Relaxed surfaces of BaMg2GaSi (I4mm)

Miller indices refer to the conventional cell with roughly a = 4.6 Å, c = 11.6 Å. A slab's termination, or an adsorbate's site, needn't be the most stable one. Unless it was free, the lattice is the bulk crystal's, which may come from another functional.

A (103) slab (3 Ba, 3 Ga, 6 Mg and 3 Si atoms), relaxed in RPBE with the first 5 atoms held:
15
Lattice="4.6875 0 0 -2.3437 9.1823 0 0 0 23.3369" pbc="T T F"
Mg 0 7.453 10.915
Si 0 4.618 11.184
Ba 2.344 2.007 11.719
Ga 2.344 8.548 12.218
Mg 2.344 5.658 12.422
Mg 2.343 1.721 8.111
Si 0 8.228 8.336
Ba 2.343 5.699 8.487
Ga 0 3.028 9.225
Mg 0 0.042 9.342
Mg 0.001 3.84 13.938
Si 0.001 0.962 14.222
Ba 0.001 7.628 14.931
Mg 2.344 2.178 15.184
Ga 2.344 5.022 15.228

A (103) slab (3 Ba, 3 Ga, 6 Mg and 3 Si atoms), relaxed in RPBE with the first 8 atoms held:
15
Lattice="4.6875 0 0 -2.3437 9.1823 0 0 0 23.3369" pbc="T T F"
Mg 2.343 1.721 6.861
Si 0 8.228 7.086
Ba 2.343 5.699 7.237
Ga 0 3.028 7.975
Mg 0 0.042 8.092
Mg 0 7.453 9.665
Si 0 4.618 9.934
Ba 2.344 2.007 10.469
Mg 2.343 5.63 11.173
Ga 2.344 8.57 11.181
Mg 0.001 3.875 12.699
Si 0.001 1.016 13.096
Ba 0.001 7.652 13.768
Mg 2.344 2.233 13.977
Ga 2.344 5.069 13.996

A (103) slab (3 Ba, 3 Ga, 6 Mg and 3 Si atoms), relaxed in RPBE with the first 8 atoms held:
15
Lattice="4.6875 0 0 -2.3437 9.1823 0 0 0 23.3369" pbc="T T F"
Mg 2.344 2.178 6.902
Ga 2.344 5.022 6.858
Ba 0.001 7.628 7.156
Si 0.001 0.962 7.865
Mg 0.001 3.84 8.149
Mg 2.344 5.658 9.665
Ga 2.344 8.548 9.869
Ba 2.344 2.007 10.367
Si 0 4.622 11.032
Mg 0.001 7.422 11.169
Mg 0 0.025 12.75
Ga 0 2.998 12.929
Ba 2.343 5.688 13.638
Si 0 8.215 13.751
Mg 2.344 1.695 14.008

A (103) slab with H added as an adsorbate (6 Ba, 6 Ga, 1 H, 12 Mg and 6 Si atoms), relaxed in RPBE with the first 16 atoms held:
31
Lattice="9.375 0 0 -2.3437 9.1823 0 0 0 23.3369" pbc="T T F"
Mg 2.344 2.178 6.902
Mg 7.032 2.178 6.902
Ga 2.344 5.022 6.858
Ga 7.032 5.022 6.858
Ba 0.001 7.628 7.156
Ba 4.688 7.628 7.156
Si 0.001 0.962 7.865
Si 4.688 0.962 7.865
Mg 0.001 3.84 8.149
Mg 4.688 3.84 8.149
Mg 2.344 5.658 9.665
Mg 7.031 5.658 9.665
Ga 2.344 8.548 9.869
Ga 7.031 8.548 9.869
Ba 2.344 2.007 10.367
Ba 7.031 2.007 10.367
Si -0.004 4.593 11.035
Si 4.687 4.608 11.031
Mg -0.004 7.366 11.095
Mg 4.69 7.42 11.153
Mg 4.742 0.024 12.741
Mg 9.318 0.022 12.74
Ga 4.673 2.957 12.944
Ga 0.005 2.969 12.965
Ba 7.006 5.628 13.563
Ba 2.359 5.654 13.573
Si -0.002 8.268 13.655
Si 4.687 8.184 13.771
Mg 7.028 1.691 14.028
Mg 2.343 1.768 14.067
H -0.003 7.197 14.79

A (103) slab with H added as an adsorbate (6 Ba, 6 Ga, 1 H, 12 Mg and 6 Si atoms), relaxed in RPBE with the first 16 atoms held:
31
Lattice="9.375 0 0 -2.3437 9.1823 0 0 0 23.3369" pbc="T T F"
Mg 2.343 1.721 6.861
Mg 7.031 1.721 6.861
Si 0 8.228 7.086
Si 4.687 8.228 7.086
Ba 2.343 5.699 7.237
Ba 7.03 5.699 7.237
Ga 0 3.028 7.975
Ga 4.687 3.028 7.975
Mg 0 0.042 8.092
Mg 4.687 0.042 8.092
Mg 0 7.453 9.665
Mg 4.687 7.453 9.665
Si 0 4.618 9.934
Si 4.687 4.618 9.934
Ba 2.344 2.007 10.469
Ba 7.031 2.007 10.469
Mg 7.034 5.705 11.076
Ga 7.031 8.598 11.147
Mg 2.341 5.649 11.161
Ga 2.353 8.565 11.181
Mg 0.069 3.901 12.703
Mg 4.626 3.894 12.702
Si 4.707 1.045 13.092
Si -0.009 1.05 13.078
Ba -0.029 7.646 13.749
Ga 7.037 4.939 13.766
Ba 4.722 7.618 13.752
Mg 2.349 2.239 13.991
Ga 2.346 5.1 14.008
Mg 7.035 2.184 14.062
H 7.035 6.231 14.827

A (103) slab with H added as an adsorbate (6 Ba, 6 Ga, 1 H, 12 Mg and 6 Si atoms), relaxed in RPBE with the first 16 atoms held:
31
Lattice="9.375 0 0 -2.3437 9.1823 0 0 0 23.3369" pbc="T T F"
Mg 2.344 2.178 6.902
Mg 7.032 2.178 6.902
Ga 2.344 5.022 6.858
Ga 7.032 5.022 6.858
Ba 0.001 7.628 7.156
Ba 4.688 7.628 7.156
Si 0.001 0.962 7.865
Si 4.688 0.962 7.865
Mg 0.001 3.84 8.149
Mg 4.688 3.84 8.149
Mg 2.344 5.658 9.665
Mg 7.031 5.658 9.665
Ga 2.344 8.548 9.869
Ga 7.031 8.548 9.869
Ba 2.344 2.007 10.367
Ba 7.031 2.007 10.367
Si -0.007 4.628 10.954
Si 4.692 4.63 11.01
Mg -0.007 7.433 11.145
Mg 4.695 7.435 11.166
Mg 2.347 9.145 12.739
Ga 4.69 2.97 12.872
Mg 7.025 9.181 12.851
Ga -0.006 3.037 12.975
Ba 2.289 5.637 13.601
Ba 7.078 5.638 13.623
Si 0.008 8.196 13.744
Si 4.678 8.174 13.771
Mg 6.968 1.642 13.943
Mg 2.403 1.66 13.932
H -0.003 4.133 14.29
